Relaxed surfaces of SrIn2O4 (Fd-3m)

Miller indices refer to the conventional cell with roughly a = 9.5 Å. A slab's termination, or an adsorbate's site, needn't be the most stable one. Unless it was free, the lattice is the bulk crystal's, which may come from another functional.

A (100) slab (24 In, 48 O and 12 Sr atoms), relaxed in r2SCAN with the first 30 atoms held:
84
Lattice="6.6964 0 0 0 13.3929 0 0 0 29.6053" pbc="T T F"
Sr 3.348 5.022 12.435
Sr 3.348 11.719 12.435
O 1.432 1.674 13.448
O 5.264 1.674 13.448
O 1.432 8.371 13.448
O 5.264 8.371 13.448
In 0 0 13.619
In 0 3.348 13.619
In 0 6.696 13.619
In 0 10.045 13.619
O 1.432 5.022 13.79
O 5.264 5.022 13.79
O 1.432 11.719 13.79
O 5.264 11.719 13.79
Sr 3.348 1.674 14.803
Sr 3.348 8.371 14.803
O 0 3.59 15.815
O 0 6.455 15.815
O 0 10.286 15.815
O 0 13.151 15.815
In 1.674 5.022 15.986
In 5.022 5.022 15.986
In 1.674 11.719 15.986
In 5.022 11.719 15.986
O 3.348 3.59 16.157
O 3.348 6.455 16.157
O 3.348 10.286 16.157
O 3.348 13.151 16.157
Sr 0 1.674 17.17
Sr 0 8.371 17.17
O 2.025 5.022 8.746
O 4.671 5.022 8.745
O 1.908 11.719 8.779
O 4.789 11.719 8.78
Sr 0 0.075 8.878
Sr 0 9.969 8.878
O 1.926 1.605 9.014
O 4.771 1.605 9.014
In 3.348 3.382 8.985
In 3.348 6.663 8.985
O 1.926 8.44 9.014
O 4.77 8.44 9.014
In 3.348 10.105 9.106
In 3.348 13.332 9.106
Sr -0.001 5.022 9.856
O 3.348 3.086 11.125
O 3.348 6.958 11.125
O 3.348 0.303 11.199
O 3.348 9.741 11.199
O 0 0.288 11.307
In 1.659 1.718 11.287
In 5.037 1.718 11.286
In 1.659 8.327 11.287
In 5.037 8.327 11.286
O 0 9.757 11.307
O 0 3.17 11.422
O 0 6.874 11.422
O 4.855 11.719 18.102
O 1.841 5.022 18.219
O 4.785 5.022 18.243
In 3.377 10.1 18.335
O 1.913 11.719 18.335
In 3.377 13.338 18.335
O 4.725 1.712 18.417
In 3.31 3.383 18.354
In 3.31 6.662 18.354
O 4.725 8.333 18.417
O 1.957 1.613 18.499
O 1.957 8.432 18.5
Sr 6.67 5.023 19.778
Sr 6.192 11.719 20.055
In 4.949 1.751 20.549
In 4.949 8.295 20.549
O 4.031 10.118 20.546
O 4.031 13.321 20.546
In 1.632 1.7 20.615
O 3.251 2.999 20.601
O 3.251 7.047 20.601
In 1.632 8.345 20.615
O 6.604 2.866 20.787
O 6.604 7.18 20.787
O 0.833 10.077 21.219
O 0.833 13.36 21.219
Sr 2.545 11.719 21.591

A (311) slab (32 In, 64 O and 16 Sr atoms), relaxed in r2SCAN:
112
Lattice="11.5986 0 0 3.8662 12.8227 0 0 0 26.8215" pbc="T T F"
In 7.212 6.52 8.085
O 8.1 4.738 8.318
O 8.943 7.518 8.277
O 10.918 10.578 8.349
O 7.995 1.142 8.373
O 3.148 7.845 8.542
Sr 10.314 1.914 8.619
Sr 12.46 8.708 8.621
O 1.982 4.614 8.675
O 1.04 1.414 8.809
O 4.011 11.1 8.771
In 3.6 5.897 9.164
O 5.626 7.043 9.162
In 4.677 9.152 9.171
In 2.685 2.648 9.264
Sr 6.759 2.898 9.27
In 9.776 5.784 9.289
Sr 8.951 9.761 9.285
In 11.879 12.133 9.26
In 5.695 12.332 9.281
O 3.605 0.722 9.52
O 4.532 3.975 9.728
O 6.558 10.221 9.707
O 11.494 6.847 9.945
O 10.624 3.975 9.973
O 9.876 0.348 10.344
O 12.89 10.292 10.316
In 12.529 4.988 10.568
In 14.645 11.316 10.834
O 2.061 3.252 11.245
O 2.9 5.942 11.174
O 8.902 6.074 11.219
O 4.232 9.384 11.225
O 5 12.131 11.307
O 10.983 12.399 11.251
Sr 4.825 0.291 11.53
O 7.8 2.853 11.452
Sr 6.645 6.754 11.529
O 9.816 9.317 11.516
In 3.899 4.138 11.937
In 9.56 4.082 11.97
In 10.591 7.329 11.993
In 5.994 10.378 11.972
In 8.724 0.851 12.085
Sr 0.757 1.478 12.091
In 11.675 10.473 12.105
O 11.37 5.32 12.396
Sr 2.852 7.94 12.439
O 4.812 2.317 12.742
O 13.437 11.675 12.719
O 10.258 2.239 12.82
O 5.675 5.077 12.803
O 12.224 8.471 12.817
O 7.711 11.411 12.834
O 6.909 8.616 12.883
In 6.699 3.211 13.35
In 8.766 9.611 13.471
O 8.556 4.207 13.938
O 7.753 1.412 13.987
O 3.241 4.351 14.005
O 9.789 7.746 14.019
O 5.207 10.584 14.001
O 2.028 1.148 14.102
O 10.653 10.506 14.079
Sr 12.612 4.883 14.383
O 4.095 7.503 14.426
In 3.79 2.349 14.716
Sr 14.708 11.345 14.731
In 6.741 11.972 14.737
In 9.47 2.445 14.85
In 4.873 5.494 14.829
In 5.904 8.741 14.851
In 11.565 8.685 14.885
O 5.648 3.506 15.305
Sr 8.82 6.069 15.293
Sr 10.64 12.532 15.292
O 7.664 9.97 15.37
O 10.465 0.691 15.514
O 4.482 0.424 15.571
O 11.232 3.439 15.597
O 6.563 6.749 15.603
O 12.565 6.881 15.647
O 13.404 9.57 15.576
In 0.819 1.506 15.987
In 2.936 7.834 16.254
O 2.575 2.531 16.506
O 5.589 12.475 16.478
O 4.841 8.848 16.848
O 3.97 5.975 16.877
O 8.907 2.602 17.114
O 10.933 8.848 17.093
O 11.86 12.1 17.302
In 9.77 0.491 17.541
Sr 6.514 3.061 17.537
In 5.689 7.038 17.532
In 3.585 0.69 17.561
Sr 8.705 9.924 17.552
In 12.779 10.174 17.557
In 10.788 3.671 17.65
O 9.839 5.78 17.66
In 11.865 6.926 17.658
O 14.425 11.409 18.013
O 11.454 1.723 18.05
O 13.482 8.209 18.146
Sr 3.005 4.115 18.2
Sr 5.151 10.909 18.202
O 12.317 4.977 18.279
O 7.469 11.681 18.448
O 4.547 2.245 18.473
O 6.521 5.305 18.544
O 7.365 8.084 18.504
In 8.253 6.302 18.737

A (100) slab (12 In, 24 O and 6 Sr atoms), relaxed in r2SCAN with the first 14 atoms held:
42
Lattice="6.6964 0 0 0 6.6964 0 0 0 28.5925" pbc="T T F"
Sr 1.674 3.348 12.435
O 5.022 1.432 13.448
O 5.022 5.264 13.448
In 0 0 13.619
In 3.348 0 13.619
O 1.674 1.432 13.79
O 1.674 5.264 13.79
Sr 5.022 3.348 14.803
O 0.242 0 15.815
O 3.106 0 15.815
In 1.674 1.674 15.986
In 1.674 5.022 15.986
O 0.242 3.348 16.157
O 3.106 3.348 16.157
Sr 5.022 0 7.724
O 1.674 1.966 8.663
O 1.674 4.731 8.663
O 5.022 1.931 8.919
O 5.022 4.765 8.919
In 0.063 3.348 8.97
In 3.285 3.348 8.97
Sr 1.674 0 10.001
O 3.623 3.348 11.076
O 6.422 3.348 11.076
O 3.6 0 11.342
O 6.444 0 11.342
In 5.022 1.66 11.295
In 5.022 5.036 11.295
Sr 5.022 0 17.223
O 1.674 1.868 18.17
O 1.674 4.829 18.17
O 5.022 1.964 18.414
In 0.035 3.348 18.387
In 3.314 3.348 18.387
O 5.022 4.733 18.414
Sr 1.674 0 19.766
In 5.022 1.673 20.578
O 3.643 3.348 20.552
O 6.402 3.348 20.552
In 5.022 5.023 20.578
O 3.742 0 20.772
O 6.303 0 20.772

A (210) slab (20 In, 40 O and 10 Sr atoms), relaxed in r2SCAN with the first 25 atoms held:
70
Lattice="9.4702 0 0 -4.7351 10.588 0 0 0 26.2939" pbc="T T F"
O 4.564 9.606 11.182
Sr 5.919 2.647 11.482
O -0.171 6.276 11.782
O 2.197 1.288 11.935
In 0 1.059 12.012
In -2.368 6.353 12.012
O 7.274 0.829 12.088
O 4.906 6.429 12.241
Sr -1.184 10.059 12.541
O 0.171 3.1 12.841
O 2.539 8.7 12.994
In 2.368 3.176 13.07
O -2.539 8.241 13.147
In 4.735 8.47 13.07
O 4.564 3.253 13.3
Sr 1.184 6.882 13.6
O 4.564 10.512 13.9
In 7.103 0 14.129
In 4.735 5.294 14.129
O 6.932 5.523 14.053
O 2.539 5.065 14.206
O 4.906 0.076 14.359
Sr -1.184 3.706 14.659
O 4.906 7.335 14.959
O 2.539 2.347 15.112
O 7.091 3.793 7.781
Sr 8.15 1.905 8.137
O 5.425 6.535 8.704
O 2.628 0.241 8.851
In -2.284 5.475 8.888
O 6.729 0.263 9.048
O -0.118 5.496 9.067
In 4.682 0.339 9.152
Sr -3.599 8.857 9.232
O 4.332 2.293 9.791
In 2.287 2.09 9.977
O 0.147 2.194 10.038
In 0.165 7.385 10.029
O 2.217 7.665 10.003
Sr 3.661 5.806 10.126
O -1.961 7.459 10.127
O 0.194 9.489 10.708
In 0.014 4.279 10.88
O 7.274 4.512 10.921
In 2.4 9.575 10.874
O 2.173 4.038 11.034
In -2.367 7.366 15.101
O 6.902 1.906 15.204
In 4.708 2.104 15.176
O -0.181 7.575 15.359
Sr 1.169 0.505 15.784
O 4.597 4.164 16.093
In 2.471 4.277 16.138
In -0.037 9.559 16.298
O 2.164 9.729 16.255
O -2.284 9.167 16.373
O 0.373 4.13 16.667
O -1.893 6.125 17.045
Sr 3.698 7.998 17.011
O 4.782 0.976 17.069
In 0.214 6.395 17.099
In 6.889 1.092 17.199
O 2.256 6.091 17.201
O 9.026 0.986 17.508
Sr 5.746 4.918 18.039
In -0.371 2.919 18.19
In -2.234 7.993 18.155
O -0.195 8.231 18.167
O 7.073 2.936 18.328
O 5.422 7.356 18.621

A (331) slab (20 In, 40 O and 10 Sr atoms), relaxed in r2SCAN with the first 28 atoms held:
70
Lattice="6.6964 0 0 3.3482 14.5945 0 0 0 26.26" pbc="T T F"
O 3.106 7.848 11.191
O 6.938 7.848 11.191
O 5.022 0.606 11.427
O 1.674 0.273 11.505
Sr 5.022 6.529 11.502
In 5.022 12.674 11.774
Sr 1.674 4.225 12.045
O 5.022 10.481 12.042
O 8.371 10.148 12.121
O 3.59 2.906 12.356
O 6.455 2.906 12.356
In 3.348 0.768 12.86
In 6.696 0.768 12.86
In 8.371 8.065 12.86
O 3.59 13.225 13.364
O 6.455 13.225 13.364
O 1.674 5.983 13.599
O 5.022 5.65 13.678
Sr 8.371 11.906 13.675
In 5.022 3.457 13.946
O 5.022 1.263 14.215
Sr 5.022 9.602 14.218
O 1.674 0.93 14.293
O 3.106 8.283 14.529
O 6.938 8.283 14.529
In 3.348 6.145 15.033
In 6.696 6.145 15.033
In 5.022 13.442 15.033
Sr 5.022 8.018 7.684
O 5.022 13.689 7.895
O 3.287 6.582 8.136
O 6.758 6.582 8.136
In 3.345 4.668 8.825
In 6.7 4.668 8.825
In 5.022 11.943 8.768
O 3.454 2.667 9.088
O 6.591 2.667 9.088
O 5.022 9.896 9.123
Sr 1.674 1.103 9.199
O 8.371 9.505 9.27
In 8.371 7.394 9.518
Sr 8.371 13.51 9.76
O 1.674 5.243 9.948
O 5.022 4.744 10.068
O 3.491 12.124 10.255
O 6.554 12.124 10.255
In 5.022 2.648 10.716
In 3.304 9.966 10.706
In 6.741 9.966 10.706
O 3.523 4 15.423
O 6.522 4 15.423
O 5.022 11.396 15.599
O 8.371 11.022 15.913
Sr 1.674 2.632 16.196
In 8.371 8.702 16.231
O 1.674 6.557 16.388
Sr 5.022 0.547 16.628
O 5.022 6.257 16.577
O 3.472 13.49 16.641
O 6.572 13.49 16.641
In 5.022 4.21 16.963
In 3.446 11.361 17.05
In 6.598 11.361 17.05
O 3.302 9.346 17.471
O 6.743 9.346 17.471
O 5.022 2.514 17.87
O 1.674 1.267 18.067
In 5.022 13.939 18.119
Sr 5.022 8.039 18.176
O 5.022 11.913 18.497
